Relaxed structures from a DFT study of the fcc Cu(111) / C40 NbSi2(0001) junction

They can include metastable forms and reference structures, such as a clean host or a free molecule. Learned potentials proposed many of the starting structures, and made any amorphous part.

The stack (20 Cu, 5 Nb and 10 Si atoms), relaxed in r2SCAN under constraints:
35
Lattice="4.9256 0 0 -2.4628 4.2657 0 0 0 33" pbc="T T F"
Cu 0 1.422 6.5
Cu 2.463 1.422 6.5
Cu -1.231 3.555 6.5
Cu 1.231 3.555 6.5
Cu 1.231 0.711 8.602
Cu 3.694 0.711 8.602
Cu 0 2.844 8.602
Cu 2.463 2.844 8.602
Cu 1.228 2.12 10.715
Cu 3.699 2.12 10.716
Cu -2.461 4.264 10.704
Cu -0.001 4.261 10.659
Cu 1.205 3.56 12.741
Cu 2.465 1.378 12.784
Cu -1.202 3.557 12.751
Cu 0.006 1.399 12.929
Cu 2.453 2.878 14.619
Cu -0.011 2.88 15.04
Cu 3.681 0.74 15.107
Cu 1.222 0.742 15.181
Si 2.494 0.058 17.08
Si -0.054 1.424 17.083
Nb 2.453 2.874 17.133
Si 0.079 0.066 19.259
Si 2.361 1.418 19.259
Nb -0.011 2.875 19.264
Nb 3.683 0.742 21.428
Si 1.222 2.095 21.437
Si -1.244 3.656 21.437
Si 2.383 0.071 23.602
Si 0.058 1.413 23.602
Nb 2.452 2.875 23.602
Si 0.058 0.071 25.776
Si 2.383 1.413 25.776
Nb -0.011 2.875 25.776

The stack (20 Cu, 5 Nb and 10 Si atoms), relaxed in r2SCAN under constraints:
35
Lattice="4.9256 0 0 -2.4628 4.2657 0 0 0 33" pbc="T T F"
Cu 0 1.422 6.5
Cu 2.463 1.422 6.5
Cu -1.231 3.555 6.5
Cu 1.231 3.555 6.5
Cu 1.231 0.711 8.602
Cu 3.694 0.711 8.602
Cu 0 2.844 8.602
Cu 2.463 2.844 8.602
Cu 4.923 0.002 10.696
Cu 1.225 2.122 10.692
Cu 3.696 2.123 10.696
Cu -0.003 4.26 10.697
Cu 1.253 3.528 12.748
Cu 2.458 1.44 12.784
Cu -1.261 3.53 12.757
Cu -0.008 1.42 12.916
Cu 0.006 4.216 14.628
Cu 2.468 4.214 15.042
Cu 1.239 2.087 15.106
Cu 3.698 2.086 15.177
Si 0.046 1.404 17.082
Si 2.427 2.77 17.078
Nb 0.004 4.219 17.135
Si 2.558 1.411 19.259
Si -0.086 2.762 19.259
Nb 2.468 4.219 19.264
Si 3.697 0.733 21.437
Nb 1.235 2.085 21.429
Si -1.226 3.438 21.437
Si -0.064 1.413 23.603
Si 2.537 2.756 23.603
Nb 0.005 4.217 23.603
Si 2.537 1.413 25.777
Si -0.064 2.756 25.777
Nb 2.468 4.217 25.777

The stack (19 Cu, 5 Nb and 10 Si atoms), relaxed in r2SCAN under constraints:
34
Lattice="4.9256 0 0 -2.4628 4.2657 0 0 0 33" pbc="T T F"
Cu 0 1.422 6.5
Cu 2.463 1.422 6.5
Cu -1.231 3.555 6.5
Cu 1.231 3.555 6.5
Cu 1.231 0.711 8.602
Cu 3.694 0.711 8.602
Cu 0 2.844 8.602
Cu 2.463 2.844 8.602
Cu 1.23 2.123 10.683
Cu 3.69 2.13 10.704
Cu -2.46 4.263 10.696
Cu -0.007 4.264 10.703
Cu 0.008 1.412 12.787
Cu 2.444 1.413 12.813
Cu 1.232 3.539 12.757
Cu -1.238 3.566 12.832
Cu 3.707 0.677 14.802
Cu 0.013 2.807 14.835
Cu 2.471 2.81 14.884
Nb 1.243 0.676 16.659
Si -1.184 2.12 16.72
Si 1.206 3.502 16.72
Si 1.33 2.107 18.824
Si -1.309 3.513 18.826
Nb 3.706 0.678 18.865
Si 2.47 1.467 21.021
Nb 0.01 2.81 20.998
Si 2.477 4.153 21.021
Nb 1.243 0.677 23.181
Si 3.637 2.138 23.181
Si 1.312 3.481 23.181
Nb 3.706 0.677 25.355
Si 1.312 2.138 25.355
Si -1.289 3.481 25.355

The stack (19 Cu, 5 Nb and 10 Si atoms), relaxed in r2SCAN under constraints:
34
Lattice="4.9256 0 0 -2.4628 4.2657 0 0 0 33" pbc="T T F"
Cu 0 1.422 6.5
Cu 2.463 1.422 6.5
Cu -1.231 3.555 6.5
Cu 1.231 3.555 6.5
Cu 1.231 0.711 8.602
Cu 3.694 0.711 8.602
Cu 0 2.844 8.602
Cu 2.463 2.844 8.602
Cu 1.234 2.116 10.686
Cu 3.692 2.118 10.689
Cu 2.464 4.249 10.695
Cu 0 4.251 10.7
Cu -0.002 1.403 12.753
Cu 2.466 1.38 12.825
Cu -1.217 3.53 12.815
Cu 1.222 3.53 12.789
Cu 1.216 2.128 14.833
Cu 2.446 4.26 14.804
Cu 3.682 2.127 14.883
Si 0.022 1.433 16.715
Si 2.413 2.816 16.714
Nb -0.014 4.259 16.654
Si 2.539 1.422 18.819
Si -0.1 2.828 18.818
Nb 2.45 4.257 18.859
Si 3.679 0.782 21.014
Nb 1.22 2.125 20.991
Si -1.239 3.469 21.014
Si -0.079 1.453 23.173
Si 2.521 2.796 23.173
Nb -0.01 4.257 23.173
Si 2.521 1.453 25.347
Si -0.079 2.796 25.347
Nb 2.453 4.257 25.347

One of the parted halves (20 Cu atoms), relaxed in r2SCAN with the first 8 atoms held:
20
Lattice="4.9256 0 0 -2.4628 4.2657 0 0 0 33" pbc="T T F"
Cu 0 1.422 6.5
Cu 2.463 1.422 6.5
Cu -1.231 3.555 6.5
Cu 1.231 3.555 6.5
Cu 1.231 0.711 8.602
Cu 3.694 0.711 8.602
Cu 0 2.844 8.602
Cu 2.463 2.844 8.602
Cu 1.231 2.119 10.696
Cu 3.694 2.118 10.697
Cu 0 4.251 10.697
Cu 2.463 4.252 10.697
Cu -0.001 1.393 12.791
Cu 2.462 1.393 12.792
Cu -1.232 3.526 12.792
Cu 1.231 3.527 12.792
Cu 1.231 0.682 14.88
Cu 3.695 0.682 14.88
Cu 0 2.816 14.88
Cu 2.463 2.816 14.88

One of the parted halves (5 Nb and 10 Si atoms), relaxed in r2SCAN with the first 6 atoms held:
15
Lattice="4.9256 0 0 -2.4628 4.2657 0 0 0 33" pbc="T T F"
Si 2.383 0.071 23.602
Si 0.058 1.413 23.602
Nb 2.452 2.875 23.602
Si 0.058 0.071 25.776
Si 2.383 1.413 25.776
Nb -0.011 2.875 25.776
Si 2.53 0.174 17.082
Si -0.09 1.308 17.081
Nb 2.454 2.874 17.199
Nb -0.011 2.874 19.243
Si 0.089 0.065 19.268
Si 2.352 1.418 19.268
Nb 3.684 0.742 21.431
Si 1.216 2.101 21.434
Si -1.237 3.649 21.434
